Relaxed structures: Im-3m Mo(110) on Fm-3m ZrO2(111)

8 cells of Mo(110) on 5 of ZrO2(111), with [001] along [1-21]; the film is strained by +0.9% and −1.2% in the plane and +0.2% along its normal. The learned potential PET-MAD placed the film on the substrate, for up to three pairs of terminations. DFT then relaxed up to 6 Å on each side of the interface, with the rest of the substrate held and the rest of the film rigid, and the same atoms of each slab alone.

The strained slab of Im-3m Mo(110) alone (Mo48), relaxed in r2SCAN+rVV10:
48
Lattice="0 6.2226 0 -8.9815 -3.1113 0 0 0 24" pbc="T T F"
Mo -7.604 -2.449 6.545
Mo -5.355 -0.893 6.545
Mo -7.603 0.661 6.545
Mo -3.112 0.66 6.545
Mo -5.356 2.218 6.546
Mo -0.865 2.216 6.545
Mo -3.112 3.772 6.545
Mo -0.866 5.329 6.546
Mo -7.603 -0.896 8.654
Mo -3.112 -0.894 8.655
Mo -5.357 0.66 8.655
Mo -0.867 0.66 8.655
Mo -7.603 2.215 8.655
Mo -3.112 2.217 8.655
Mo -5.357 3.771 8.654
Mo -0.867 3.772 8.655
Mo -7.602 -2.45 10.881
Mo -5.357 -0.894 10.882
Mo -7.602 0.661 10.881
Mo -3.111 0.661 10.881
Mo -5.357 2.217 10.881
Mo -0.866 2.217 10.882
Mo -3.112 3.772 10.882
Mo -0.866 5.329 10.881
Mo -7.603 -0.894 13.107
Mo -3.112 -0.894 13.107
Mo -5.357 0.662 13.107
Mo -0.866 0.662 13.107
Mo -7.603 2.218 13.107
Mo -3.112 2.218 13.107
Mo -5.357 3.773 13.107
Mo -0.866 3.773 13.107
Mo -7.602 -2.453 15.337
Mo -5.356 -0.897 15.337
Mo -7.602 0.659 15.337
Mo -3.111 0.659 15.337
Mo -5.356 2.214 15.337
Mo -0.866 2.214 15.337
Mo -3.111 3.77 15.337
Mo -0.866 5.326 15.337
Mo -7.604 -0.895 17.458
Mo -3.114 -0.895 17.458
Mo -5.359 0.661 17.458
Mo -0.868 0.661 17.458
Mo -7.604 2.217 17.458
Mo -3.114 2.217 17.458
Mo -5.359 3.772 17.458
Mo -0.868 3.772 17.458
